Relaxed structures from a DFT study of O on B's site beside an adatom of H in free-standing monolayer h-BN

They can include metastable forms and reference structures, such as a clean host or a free molecule. Learned potentials proposed many of the starting structures, and made any amorphous part.

A slab (B80HN81O, charge +1, net moment 1 μB), relaxed in HSE06:
163
Lattice="22.4557 0 0 -11.2278 19.4472 0 0 0 16" pbc="T T F"
H 0.003 0.778 7.022
N 0.003 1.71 7.394
B -1.225 2.249 7.9
B 1.23 2.249 7.906
N 2.42 1.445 8.204
N 20.039 1.445 8.194
N -1.243 3.653 8.167
N 1.246 3.652 8.175
B 0.001 4.377 8.21
B 3.703 2.168 8.309
B 18.755 2.167 8.293
N 3.723 3.603 8.324
N 18.735 3.603 8.304
B -2.489 4.352 8.304
B 2.491 4.352 8.319
B 17.51 0.007 8.445
N 4.945 1.441 8.4
N 7.461 1.44 8.445
N 12.485 1.44 8.449
N 14.997 1.44 8.431
N 17.513 1.441 8.384
B 6.213 2.16 8.422
B 13.736 2.157 8.439
B 16.245 2.16 8.403
N 6.221 3.596 8.421
N 13.734 3.594 8.441
N 16.237 3.596 8.398
B 4.979 4.322 8.401
B 14.981 4.315 8.432
B 17.479 4.322 8.377
N -2.492 5.782 8.399
N 0.001 5.798 8.353
N 2.494 5.782 8.417
N 17.475 5.76 8.427
B -3.741 6.495 8.441
B -1.248 6.511 8.411
B 1.25 6.511 8.42
B 2.437 0.046 8.472
B 4.949 0.007 8.456
B 7.463 0.003 8.465
B 9.974 0.002 8.468
B 12.484 0.002 8.464
B 14.996 0.003 8.455
B 20.022 0.045 8.464
N 9.973 1.44 8.455
B 8.721 2.157 8.45
B 11.229 2.156 8.453
N 8.724 3.594 8.455
N 11.229 3.594 8.458
B 7.477 4.315 8.453
B 9.978 4.312 8.467
B 12.48 4.312 8.459
N 9.979 5.75 8.49
N 4.983 5.76 8.453
N 7.479 5.753 8.48
N 12.479 5.75 8.481
N 14.979 5.753 8.458
B 3.743 6.495 8.464
B 6.234 6.477 8.489
B 8.73 6.469 8.503
B 11.229 6.467 8.502
B 13.728 6.47 8.487
B 16.224 6.477 8.463
N -3.741 7.932 8.489
N -1.247 7.945 8.478
N 1.249 7.945 8.487
N 3.743 7.932 8.512
N 6.235 7.917 8.528
N 8.731 7.909 8.537
N 11.229 7.907 8.535
N 13.727 7.909 8.521
N 16.223 7.917 8.502
B -4.989 8.646 8.512
B 4.991 8.645 8.536
B 7.484 8.63 8.549
B 12.478 8.623 8.547
B 14.974 8.631 8.528
B -2.496 8.66 8.502
B 0.001 8.665 8.499
B 2.498 8.659 8.518
N -4.989 10.086 8.541
N -2.496 10.098 8.532
N 0.001 10.103 8.531
N 2.498 10.098 8.545
B -3.744 10.813 8.544
B -1.248 10.82 8.538
B 1.25 10.82 8.544
N -1.249 12.261 8.547
B 0.001 12.98 8.546
N -2.502 14.42 8.544
N 0.001 14.421 8.538
N 2.504 14.42 8.549
B -3.75 15.136 8.547
B -1.25 15.138 8.531
B 1.252 15.138 8.532
N -3.761 16.578 8.527
N -1.253 16.579 8.511
N 1.255 16.579 8.511
N 3.763 16.578 8.527
B -5.008 17.295 8.525
B -2.505 17.295 8.504
B 0.001 17.295 8.498
B 2.507 17.295 8.502
B 5.011 17.295 8.523
N -7.562 18.74 8.521
N -5.031 18.735 8.48
N -2.513 18.734 8.478
N 0.001 18.733 8.475
N 2.515 18.734 8.472
N 5.033 18.735 8.472
N 7.565 18.74 8.512
B 9.98 8.623 8.555
N 4.991 10.086 8.563
N 7.484 10.072 8.58
N 9.98 10.064 8.591
N 12.478 10.064 8.582
N 14.974 10.072 8.56
B 3.746 10.813 8.561
B 6.239 10.797 8.581
B 8.732 10.78 8.601
B 11.229 10.774 8.607
B 13.726 10.781 8.586
B 16.219 10.798 8.561
N -6.239 12.241 8.58
N 6.241 12.241 8.597
N 8.732 12.224 8.628
N 11.229 12.218 8.644
N 13.726 12.224 8.615
N -3.746 12.255 8.556
N 1.251 12.261 8.552
N 3.748 12.255 8.569
B 7.486 12.948 8.619
B 12.479 12.924 8.649
B 14.971 12.948 8.605
B -4.994 12.969 8.569
B -2.498 12.977 8.55
B 2.5 12.977 8.558
B 4.996 12.969 8.583
N -7.49 14.395 8.614
N -5.001 14.415 8.568
N 5.003 14.415 8.577
N 7.492 14.395 8.624
B -6.247 15.127 8.585
B 3.753 15.136 8.552
B 6.249 15.127 8.592
B 13.722 15.092 8.647
N -8.747 16.545 8.634
N 8.749 16.545 8.633
N -6.266 16.577 8.569
N 6.268 16.577 8.57
B -7.508 17.289 8.584
B 7.511 17.289 8.58
B 9.979 12.924 8.654
N 9.979 14.37 8.687
N 12.479 14.37 8.683
B 8.735 15.092 8.651
B 11.229 15.052 8.719
B 9.999 17.197 8.701
B 12.459 17.197 8.703
N -10.042 18.655 8.704
N 10.044 18.656 8.699
N 11.229 16.502 8.765
O 11.229 19.279 8.978

A slab (B80HN81O), relaxed in HSE06:
163
Lattice="22.4557 0 0 -11.2278 19.4472 0 0 0 16" pbc="T T F"
H 10.66 19.12 7.021
N 9.806 18.626 7.204
B 9.917 17.274 7.64
B 8.691 19.398 7.64
N 8.69 16.544 7.825
N 7.445 18.7 7.824
N 19.992 1.377 7.925
N 11.189 16.625 7.925
B 7.446 17.264 7.853
N 17.475 1.422 7.982
B 18.74 2.12 7.993
N 7.466 14.397 8.036
N 9.969 14.422 7.984
B 6.216 15.112 8.037
B 8.708 15.12 7.957
B 11.206 15.169 7.993
N 6.206 16.548 7.972
B 4.968 17.274 8.036
N 4.973 18.714 8.034
B 6.22 19.428 7.956
N 14.976 1.434 8.093
B 16.23 2.148 8.053
B 13.731 2.158 8.142
N 13.734 3.599 8.145
N 16.232 3.589 8.081
N 18.737 3.563 8.069
B -2.466 4.273 8.108
B 14.985 4.315 8.117
B 17.487 4.297 8.084
N -2.478 5.724 8.127
N 17.48 5.741 8.105
N 14.982 5.757 8.125
B -3.727 6.457 8.119
B 13.735 6.484 8.146
B 16.232 6.472 8.115
N -3.737 7.904 8.132
N 13.73 7.927 8.138
N 16.224 7.917 8.121
B -4.985 8.635 8.128
B 14.977 8.647 8.125
B 12.483 8.653 8.147
N -4.994 10.081 8.134
N 9.984 10.095 8.148
N 12.477 10.096 8.126
N 14.969 10.092 8.12
B -6.241 10.812 8.127
B 8.734 10.813 8.145
B 11.229 10.82 8.119
B 13.721 10.821 8.115
N 6.229 12.24 8.144
N -6.251 12.259 8.13
N 8.73 12.252 8.097
N 11.224 12.263 8.083
N 13.713 12.268 8.103
B -7.499 12.991 8.116
B 4.978 12.956 8.145
B 7.475 12.962 8.095
B 9.975 12.981 8.055
B 12.465 12.996 8.084
N -7.509 14.439 8.123
N 4.971 14.394 8.106
N 12.455 14.445 8.068
B 3.725 15.116 8.125
B -8.76 15.175 8.105
N 3.723 16.555 8.105
B 2.481 17.28 8.144
N 2.487 18.721 8.141
B 3.735 19.44 8.092
B 12.473 -0.002 8.181
N 12.481 1.44 8.184
B 21.237 2.066 8.161
B 11.238 2.163 8.224
N -1.214 3.532 8.158
N 11.24 3.605 8.222
B 0.014 4.291 8.241
B 12.488 4.323 8.181
N 0.007 5.736 8.222
N 9.993 5.769 8.24
N 12.487 5.765 8.175
B -1.24 6.458 8.173
B 11.24 6.489 8.198
N -1.246 7.903 8.176
N 1.247 7.91 8.235
N 8.742 7.932 8.224
N 11.237 7.931 8.176
B -2.494 8.629 8.156
B -0.002 8.629 8.203
B 2.493 8.635 8.244
B 7.492 8.65 8.226
B 9.988 8.653 8.183
N -2.501 10.073 8.164
N -0.007 10.072 8.199
N 2.489 10.075 8.221
N 4.988 10.082 8.217
N 7.488 10.089 8.187
B -3.748 10.801 8.152
B -1.255 10.795 8.183
B 1.239 10.794 8.206
B 3.736 10.797 8.208
B 6.235 10.803 8.184
N -3.754 12.245 8.162
N -1.259 12.238 8.187
N 1.235 12.235 8.196
N 3.731 12.236 8.182
B -5.002 12.973 8.153
B -2.506 12.963 8.181
B -0.012 12.958 8.193
B 2.483 12.956 8.182
N -5.007 14.416 8.172
N -2.509 14.405 8.196
N -0.014 14.399 8.195
N 2.479 14.396 8.165
B -6.255 15.145 8.169
B -3.756 15.13 8.199
B -1.26 15.123 8.204
B 1.234 15.119 8.181
N -8.775 16.629 8.155
N -6.256 16.585 8.218
N -3.754 16.572 8.231
N -1.258 16.565 8.219
N 1.234 16.56 8.18
B -7.505 17.313 8.238
B -2.503 17.289 8.241
B -0.009 17.284 8.206
B 12.409 17.358 8.161
N -0.003 18.726 8.215
B 7.493 0.007 8.31
B 9.983 0.002 8.251
N 7.5 1.448 8.341
N 9.99 1.444 8.262
B 8.747 2.168 8.304
N 1.272 3.598 8.335
N 8.748 3.609 8.305
B 7.503 4.332 8.335
B 9.995 4.328 8.257
N 2.506 5.761 8.313
N 5.004 5.771 8.341
N 7.499 5.771 8.305
B 1.251 6.468 8.257
B 3.752 6.485 8.312
B 6.251 6.491 8.305
B 8.746 6.491 8.258
N 3.746 7.922 8.272
N 6.245 7.929 8.264
B 4.993 8.644 8.253
B -5 17.296 8.254
N -7.476 18.75 8.333
N -4.985 18.736 8.31
N -2.494 18.73 8.27
B 5.005 0.016 8.366
N 0.076 1.427 8.421
N 5.015 1.453 8.443
B 6.26 2.173 8.394
N 3.766 3.616 8.444
N 6.257 3.612 8.39
B 2.516 4.326 8.368
B 5.011 4.334 8.395
N -9.953 18.799 8.421
B 2.532 0.038 8.469
B 1.299 2.173 8.47
B 3.778 2.181 8.506
N 2.537 1.465 8.596
O 0.198 0.114 8.979

A slab (B80HN81O, charge -1, net moment 1 μB), relaxed in r2SCAN+rVV10:
163
Lattice="22.4948 0 0 -11.2474 19.4811 0 0 0 16" pbc="T T F"
N 20.012 1.437 6.933
H -0.164 0.468 7.004
N 17.503 1.439 7.025
N 0.019 1.513 7.022
B 18.775 2.146 6.986
B -1.234 2.173 6.999
N 18.751 3.607 7.021
N 10 18.718 6.989
B 8.806 19.431 6.99
N 15 1.441 7.121
B 16.262 2.156 7.073
N -1.25 3.629 7.09
N 16.25 3.606 7.084
B -2.495 4.332 7.073
B 17.507 4.321 7.069
N -2.5 5.782 7.123
N 17.498 5.772 7.113
B -3.747 6.494 7.131
N 4.997 18.755 7.134
N 7.494 18.75 7.1
B 3.757 19.477 7.141
B 6.265 19.47 7.082
B 12.501 -0.002 7.211
N 12.499 1.442 7.217
B 13.755 2.16 7.174
N 13.749 3.606 7.19
B -0.001 4.327 7.223
B 15.005 4.324 7.151
N 0.001 5.78 7.238
N 14.998 5.771 7.186
B -1.249 6.494 7.184
B 16.251 6.49 7.167
N -3.75 7.941 7.168
N -1.25 7.942 7.202
N 16.247 7.937 7.208
B -4.998 8.658 7.2
B -2.499 8.659 7.19
B 0 8.659 7.246
N -4.999 10.102 7.231
N -2.5 10.104 7.207
N -0.001 10.104 7.242
B -3.75 10.823 7.225
B -1.25 10.824 7.223
N -3.749 12.266 7.244
N -1.251 12.267 7.226
B -2.5 12.988 7.238
B 0 12.988 7.234
N -0.002 14.43 7.229
N 2.497 14.429 7.246
B -1.25 15.152 7.241
B 1.25 15.152 7.228
N -1.25 16.595 7.25
N 1.248 16.594 7.216
N 3.746 16.592 7.211
N 6.243 16.59 7.246
B 0.001 17.316 7.233
B 2.502 17.315 7.199
B 5.004 17.314 7.194
B 7.507 17.319 7.231
N 0 18.759 7.241
N 2.499 18.758 7.179
B 10 -0.001 7.287
N 9.998 1.442 7.31
B 1.223 2.15 7.343
B 11.251 2.162 7.274
N 11.249 3.606 7.296
B 12.502 4.326 7.257
N 12.499 5.771 7.285
B 1.247 6.493 7.31
B 11.25 6.492 7.342
B 13.751 6.491 7.254
N 1.249 7.941 7.297
N 13.748 7.935 7.291
B 2.498 8.658 7.333
B 12.499 8.658 7.348
B 14.998 8.657 7.267
N 2.498 10.102 7.312
N 14.997 10.101 7.302
B -6.249 10.822 7.279
B 1.249 10.823 7.269
B 3.748 10.823 7.337
N -6.248 12.264 7.307
N 1.248 12.266 7.254
N 3.747 12.265 7.313
B -5 12.987 7.284
B 2.499 12.988 7.271
B 4.998 12.989 7.335
N -4.998 14.429 7.309
N -2.5 14.431 7.251
N 4.995 14.428 7.301
B -3.75 15.152 7.289
B 3.75 15.152 7.252
B 6.249 15.156 7.315
N -3.748 16.594 7.311
B -2.499 17.316 7.289
B 9.995 17.379 7.32
N -2.498 18.759 7.313
B 7.499 -0.001 7.368
N 7.498 1.442 7.4
B 8.747 2.163 7.367
N 1.248 3.613 7.353
N 8.748 3.606 7.388
B 2.487 4.325 7.416
B 7.495 4.326 7.428
B 9.999 4.327 7.353
N 2.497 5.775 7.386
N 4.996 5.77 7.441
N 7.497 5.771 7.432
N 9.999 5.771 7.371
B 3.744 6.492 7.407
B 6.244 6.491 7.437
B 8.747 6.492 7.409
N 3.747 7.937 7.383
N 6.247 7.936 7.428
N 8.748 7.936 7.421
N 11.248 7.936 7.369
B 4.996 8.658 7.4
B 7.497 8.659 7.428
B 9.998 8.659 7.408
N 4.997 10.101 7.382
N 7.498 10.101 7.427
N 9.998 10.101 7.428
N 12.498 10.101 7.383
B 6.247 10.825 7.4
B 8.748 10.828 7.434
B 11.248 10.827 7.424
B 13.747 10.824 7.361
N 6.246 12.265 7.384
N 8.748 12.268 7.439
N 13.748 12.265 7.397
B -7.498 12.986 7.365
B 7.497 12.994 7.408
N -7.494 14.426 7.396
N 7.494 14.429 7.389
B -6.249 15.15 7.372
B 8.745 15.169 7.419
N -6.244 16.592 7.417
N 8.743 16.59 7.359
B -4.998 17.316 7.372
N -4.994 18.758 7.395
B 5.003 -0.001 7.475
N 4.996 1.441 7.506
B 3.73 2.156 7.527
B 6.243 2.162 7.456
N 3.743 3.603 7.468
N 6.246 3.606 7.458
B 4.989 4.323 7.458
N 11.248 12.266 7.455
B 9.998 13 7.457
B 12.496 12.993 7.455
N 9.998 14.435 7.469
N 12.498 14.43 7.51
B 13.748 15.146 7.479
B 11.244 15.174 7.531
B -7.494 17.31 7.526
N 2.485 1.433 7.6
N -8.738 16.582 7.564
N 11.248 16.607 7.605
N -7.484 18.755 7.556
B 2.537 0.009 7.774
B 12.498 17.271 7.777
N -9.844 18.671 8.216
O -10.694 19.172 9.067

A slab (B80HN81O, charge -1, net moment 1 μB), relaxed in HSE06:
163
Lattice="22.4557 0 0 -11.2278 19.4472 0 0 0 16" pbc="T T F"
N 19.974 1.435 6.934
H -0.16 0.474 6.982
N 17.471 1.437 7.028
N 0.015 1.514 7.007
B 18.74 2.143 6.991
B -1.236 2.172 6.996
N 18.717 3.602 7.028
N 9.978 18.686 6.962
B 8.786 19.398 6.98
N 14.973 1.439 7.105
B 13.73 2.157 7.137
B 16.233 2.153 7.065
N -1.25 3.625 7.092
N 13.724 3.6 7.141
N 16.221 3.6 7.069
B -2.493 4.325 7.08
B 14.978 4.317 7.115
B 17.476 4.314 7.064
N -2.497 5.773 7.131
N 14.971 5.761 7.14
N 17.467 5.763 7.103
B -3.742 6.484 7.129
B 16.222 6.479 7.135
N 4.987 18.723 7.135
N 7.478 18.718 7.095
B 3.749 19.443 7.133
B 6.252 19.437 7.083
B 9.982 0 7.222
B 12.479 -0.001 7.175
N 9.98 1.44 7.232
N 12.476 1.44 7.169
B 11.23 2.159 7.205
N 11.228 3.601 7.216
B -0.002 4.321 7.215
B 12.479 4.319 7.187
N 0 5.771 7.237
N 12.476 5.762 7.206
B -1.248 6.484 7.19
B 13.726 6.481 7.186
N -3.744 7.928 7.16
N -1.248 7.929 7.209
N 13.723 7.923 7.215
N 16.218 7.923 7.166
B -4.99 8.644 7.172
B -2.496 8.644 7.189
B -0.002 8.644 7.25
B 14.971 8.643 7.203
N -4.991 10.085 7.194
N -2.496 10.087 7.202
N -0.002 10.087 7.248
N 14.97 10.084 7.231
B -6.239 10.804 7.221
B -3.744 10.805 7.2
B -1.249 10.805 7.223
N -6.237 12.244 7.241
N -3.743 12.245 7.21
N -1.249 12.246 7.221
B -4.991 12.965 7.23
B -2.496 12.965 7.215
B -0.001 12.965 7.234
N -4.989 14.404 7.247
N -2.496 14.405 7.217
N -0.002 14.405 7.222
N 2.491 14.404 7.249
B -3.743 15.125 7.235
B -1.248 15.126 7.216
B 1.247 15.126 7.225
N -3.742 16.565 7.247
N -1.248 16.566 7.212
N 1.245 16.565 7.204
N 3.738 16.563 7.212
N 6.231 16.561 7.239
B -2.495 17.286 7.231
B 0.001 17.286 7.203
B 2.497 17.285 7.192
B 4.994 17.285 7.193
B 7.492 17.289 7.217
N -2.494 18.727 7.241
N 0 18.727 7.197
N 2.494 18.725 7.164
B 7.486 0 7.285
N 7.484 1.44 7.307
B 1.222 2.148 7.313
B 8.731 2.16 7.275
N 1.247 3.608 7.327
N 8.732 3.601 7.289
B 7.482 4.319 7.329
B 9.98 4.32 7.26
N 7.484 5.761 7.332
N 9.98 5.762 7.274
B 1.244 6.483 7.297
B 8.731 6.482 7.31
B 11.229 6.482 7.252
N 1.246 7.927 7.291
N 3.741 7.924 7.344
N 6.236 7.922 7.35
N 8.732 7.923 7.323
N 11.228 7.923 7.275
B 2.492 8.644 7.316
B 4.987 8.643 7.347
B 7.483 8.644 7.342
B 9.98 8.645 7.311
B 12.476 8.644 7.26
N 2.493 10.085 7.304
N 4.988 10.084 7.34
N 9.98 10.084 7.333
N 12.475 10.084 7.291
B 1.246 10.805 7.271
B 3.741 10.805 7.318
B 6.236 10.806 7.347
B 11.227 10.809 7.331
B 13.722 10.806 7.276
N 1.245 12.245 7.259
N 3.739 12.244 7.304
N 6.235 12.244 7.344
N 13.723 12.245 7.31
B -7.486 12.964 7.287
B 2.494 12.965 7.272
B 4.989 12.967 7.316
N -7.482 14.401 7.317
N 4.985 14.403 7.292
B -6.238 15.123 7.3
B 3.742 15.126 7.251
B 6.237 15.129 7.299
N -6.234 16.563 7.342
N 8.726 16.56 7.329
B -4.99 17.286 7.298
B 9.975 17.347 7.284
N -4.986 18.725 7.312
B 4.995 -0.001 7.396
N 4.988 1.438 7.424
B 6.232 2.159 7.365
N 3.737 3.596 7.405
N 6.235 3.6 7.364
B 2.483 4.318 7.374
B 4.981 4.315 7.38
N 2.493 5.765 7.352
N 4.987 5.76 7.367
B 3.737 6.481 7.358
B 6.233 6.48 7.351
N 7.484 10.084 7.35
B 8.732 10.81 7.352
N 8.732 12.246 7.368
N 11.228 12.246 7.367
B 7.484 12.971 7.359
B 9.98 12.978 7.382
B 12.473 12.971 7.37
N 7.48 14.403 7.354
N 9.981 14.41 7.408
N 12.477 14.406 7.432
B 8.73 15.141 7.376
B 13.723 15.12 7.404
N 2.484 1.429 7.55
B 3.725 2.151 7.461
B 11.225 15.148 7.467
N -8.722 16.554 7.499
B -7.48 17.28 7.456
N -7.468 18.722 7.489
N 11.231 16.577 7.554
B 2.539 0.007 7.726
B 12.479 17.239 7.728
N -9.814 18.632 8.187
O -10.625 19.117 9.066

A slab (B80HN81O, charge -2), relaxed in r2SCAN+rVV10:
163
Lattice="22.4948 0 0 -11.2474 19.4811 0 0 0 16" pbc="T T F"
N 20.018 1.431 6.939
N 9.993 18.694 6.87
B 18.787 2.137 7.014
B -1.219 2.158 7.038
B 8.82 19.416 6.96
H -0.115 0.468 7.064
N 15.001 1.44 7.136
N 17.505 1.436 7.052
N 0.03 1.511 7.062
B 16.268 2.153 7.093
N 16.252 3.604 7.099
N 18.755 3.603 7.065
B -2.487 4.323 7.136
B 17.514 4.316 7.1
N 17.5 5.771 7.142
N 7.494 18.749 7.137
B 6.272 19.467 7.124
N 12.498 1.441 7.201
B 11.247 2.161 7.247
B 13.756 2.159 7.17
N -1.246 3.622 7.161
N 13.749 3.606 7.178
B 12.501 4.326 7.237
B 15.007 4.322 7.151
N -2.498 5.778 7.192
N 14.999 5.771 7.18
B -3.743 6.49 7.177
B 13.751 6.493 7.236
B 16.253 6.489 7.173
N -3.748 7.939 7.2
N 16.247 7.937 7.202
B -4.997 8.658 7.203
B -2.497 8.656 7.232
B 14.998 8.661 7.244
N -4.998 10.103 7.212
N -2.498 10.102 7.227
B -6.249 10.828 7.239
B -3.748 10.823 7.212
N -6.247 12.267 7.244
N -3.747 12.265 7.202
N -1.248 12.264 7.23
B -4.999 12.99 7.217
B -2.499 12.987 7.206
N -4.994 14.427 7.217
N -2.496 14.428 7.194
N 0.001 14.428 7.228
B -3.75 15.151 7.205
B -1.249 15.15 7.205
B 1.251 15.15 7.246
N -3.744 16.591 7.218
N -1.248 16.592 7.201
N 1.249 16.592 7.222
B -2.501 17.314 7.219
B 0.001 17.314 7.209
B 2.503 17.314 7.225
N -2.5 18.757 7.249
N -0.001 18.758 7.211
N 2.498 18.756 7.194
N 4.997 18.754 7.183
B -1.253 19.478 7.242
B 1.253 19.478 7.2
B 3.759 19.475 7.17
N 9.996 1.441 7.272
B 8.739 2.159 7.338
N 11.247 3.606 7.271
B 0.002 4.316 7.318
B 9.994 4.325 7.336
N 0.001 5.777 7.336
N 12.498 5.772 7.265
B -1.246 6.488 7.266
B 11.248 6.494 7.328
N -1.249 7.94 7.273
N 13.747 7.938 7.268
B 0 8.656 7.321
B 12.498 8.664 7.329
N 0 10.102 7.299
N 14.996 10.104 7.266
B -1.249 10.821 7.251
B 1.249 10.821 7.33
B 13.746 10.834 7.327
N 1.249 12.264 7.3
B -7.5 12.999 7.302
B 0.001 12.986 7.251
B 2.5 12.987 7.325
N -7.495 14.433 7.313
N 2.497 14.427 7.292
B -6.249 15.155 7.274
B 3.751 15.152 7.31
N -6.238 16.589 7.309
N 3.745 16.591 7.263
N 6.242 16.59 7.315
B -5.002 17.314 7.278
B 5.007 17.314 7.253
B 7.514 17.32 7.285
B 10.014 17.383 7.306
N -4.998 18.755 7.323
B -3.759 19.476 7.312
N 7.494 1.439 7.37
B 1.231 2.131 7.437
N 8.746 3.605 7.375
B 7.488 4.321 7.437
N 7.496 5.769 7.448
N 9.997 5.771 7.362
B 1.246 6.488 7.407
B 8.744 6.492 7.415
N 1.248 7.939 7.386
N 8.747 7.937 7.431
N 11.248 7.938 7.357
B 2.497 8.656 7.414
B 9.997 8.664 7.408
N 2.498 10.101 7.386
N 4.997 10.101 7.445
N 9.998 10.105 7.432
N 12.498 10.105 7.361
B 3.748 10.823 7.406
B 11.248 10.838 7.417
N 3.746 12.264 7.38
N 6.245 12.266 7.444
N 13.748 12.272 7.355
B 4.999 12.99 7.402
B 12.497 13.012 7.439
N 4.993 14.428 7.371
B -8.749 15.175 7.424
B 6.251 15.158 7.384
N 8.743 16.594 7.406
B -7.497 17.314 7.435
B -6.267 19.468 7.441
N 4.993 1.434 7.53
B 6.23 2.152 7.464
N 1.247 3.609 7.456
N 3.74 3.599 7.544
N 6.244 3.602 7.484
B 2.484 4.316 7.51
B 4.981 4.314 7.512
N 2.496 5.774 7.481
N 4.994 5.768 7.499
B 3.741 6.487 7.485
B 6.241 6.487 7.476
N 3.747 7.937 7.46
N 6.247 7.935 7.471
B 4.995 8.657 7.461
B 7.496 8.66 7.457
N 7.498 10.103 7.462
B 6.248 10.827 7.453
B 8.749 10.835 7.458
N 8.748 12.272 7.472
N 11.249 12.273 7.455
B 7.499 12.999 7.46
B 10.001 13.014 7.477
N 7.492 14.431 7.451
N 10 14.443 7.495
N 12.501 14.44 7.5
B 8.75 15.178 7.468
B 11.249 15.205 7.548
N -8.735 16.598 7.492
N -7.491 18.745 7.502
B 3.713 2.136 7.598
N 11.253 16.623 7.621
N 2.483 1.423 7.692
B -9.982 17.336 7.801
B -8.751 19.44 7.833
N -9.825 18.655 8.348
O -10.785 19.214 9.13

A slab (B80HN81O, charge -2), relaxed in r2SCAN+rVV10:
163
Lattice="22.4948 0 0 -11.2474 19.4811 0 0 0 16" pbc="T T F"
N 20.017 1.431 6.944
N 9.991 18.692 6.865
B 18.787 2.137 7.032
B -1.219 2.158 7.042
B 8.819 19.415 6.964
H -0.114 0.468 7.064
N 17.505 1.436 7.085
N 0.031 1.511 7.064
B 16.268 2.152 7.144
N 16.252 3.604 7.148
N 18.755 3.603 7.085
B 17.514 4.316 7.134
N 15.001 1.44 7.208
N -1.246 3.622 7.168
B -2.487 4.323 7.151
B 15.008 4.322 7.213
N -2.497 5.778 7.212
N 14.999 5.771 7.237
N 17.5 5.77 7.177
B -3.743 6.49 7.205
B 16.254 6.489 7.217
N -3.748 7.939 7.235
N 16.248 7.937 7.244
B -4.996 8.658 7.243
N 7.494 18.748 7.153
N 4.998 18.754 7.237
B 3.76 19.475 7.242
B 6.272 19.466 7.157
N 12.499 1.441 7.303
B 13.757 2.159 7.256
N 13.75 3.606 7.259
B 0.002 4.316 7.332
B 12.502 4.325 7.325
N 12.499 5.771 7.344
B -1.246 6.488 7.291
B 13.751 6.492 7.301
N -1.248 7.939 7.308
N 13.748 7.937 7.323
B -2.497 8.656 7.272
B 14.999 8.661 7.29
N -4.998 10.102 7.256
N -2.498 10.102 7.278
N 14.997 10.104 7.306
B -6.249 10.828 7.281
B -3.748 10.823 7.263
B -1.248 10.821 7.313
N -6.247 12.267 7.287
N -3.746 12.264 7.263
N -1.248 12.264 7.306
B -7.5 12.999 7.336
B -4.998 12.99 7.272
B -2.498 12.987 7.281
B 0.001 12.986 7.336
N -7.494 14.433 7.346
N -4.993 14.427 7.277
N -2.495 14.428 7.281
N 0.001 14.428 7.324
B -6.248 15.155 7.322
B -3.748 15.151 7.283
B -1.248 15.15 7.302
B 1.251 15.15 7.342
N -3.743 16.591 7.304
N -1.247 16.592 7.308
N 1.25 16.592 7.324
N 3.746 16.591 7.337
B -5.001 17.314 7.349
B -2.5 17.314 7.32
B 0.002 17.314 7.318
B 2.504 17.314 7.316
B 5.007 17.314 7.307
B 7.514 17.32 7.304
B 10.013 17.382 7.306
N 0.001 18.757 7.324
N 2.5 18.757 7.286
B 1.254 19.478 7.304
N 9.997 1.441 7.383
B 8.741 2.158 7.442
B 11.249 2.16 7.353
N 11.248 3.606 7.372
B 9.996 4.325 7.433
N 0.001 5.776 7.358
B 1.246 6.487 7.441
B 11.249 6.493 7.407
N 1.249 7.939 7.43
N 11.248 7.937 7.423
B 0 8.655 7.366
B 12.499 8.664 7.384
N 0.001 10.102 7.358
N 2.498 10.101 7.449
N 12.498 10.105 7.404
B 1.25 10.821 7.397
B 13.747 10.834 7.364
N 1.249 12.264 7.379
N 3.747 12.264 7.449
N 13.748 12.272 7.384
B 2.5 12.986 7.404
N 2.497 14.427 7.377
N 4.994 14.427 7.429
B -8.749 15.175 7.446
B 3.751 15.152 7.382
B 6.252 15.157 7.425
N -6.237 16.589 7.36
N 6.243 16.589 7.351
N 8.744 16.592 7.414
N -4.997 18.755 7.399
N -2.498 18.757 7.355
B -3.758 19.475 7.405
B -1.251 19.478 7.354
N 7.495 1.439 7.465
B 1.23 2.13 7.45
B 6.23 2.151 7.542
N 1.247 3.608 7.473
N 8.747 3.604 7.474
B 2.483 4.315 7.543
B 7.489 4.321 7.525
N 2.495 5.773 7.52
N 7.496 5.769 7.53
N 9.998 5.771 7.45
B 3.741 6.486 7.538
B 6.241 6.487 7.547
B 8.745 6.491 7.496
N 3.747 7.936 7.517
N 6.247 7.935 7.538
N 8.748 7.936 7.502
B 2.497 8.655 7.469
B 4.996 8.656 7.524
B 7.496 8.659 7.522
B 9.998 8.663 7.47
N 4.997 10.1 7.507
N 7.498 10.102 7.518
N 9.999 10.104 7.482
B 3.748 10.822 7.471
B 6.248 10.826 7.51
B 8.75 10.834 7.505
B 11.249 10.837 7.457
N 6.246 12.265 7.495
N 8.749 12.271 7.507
N 11.249 12.273 7.482
B 4.999 12.99 7.461
B 7.5 12.998 7.498
B 10.001 13.014 7.501
B 12.497 13.012 7.462
N 7.493 14.43 7.481
N 10 14.442 7.508
N 12.501 14.441 7.515
B 8.75 15.177 7.483
N -8.735 16.598 7.513
B -7.497 17.314 7.471
N -7.492 18.745 7.541
B -6.267 19.468 7.5
N 4.992 1.434 7.591
B 3.711 2.136 7.642
N 3.739 3.598 7.59
N 6.244 3.602 7.562
B 4.981 4.313 7.575
N 4.994 5.767 7.562
B 11.249 15.205 7.556
N 11.251 16.623 7.623
N 2.48 1.422 7.717
B -9.985 17.336 7.811
B -8.755 19.44 7.858
N -9.835 18.655 8.362
O -10.802 19.213 9.135
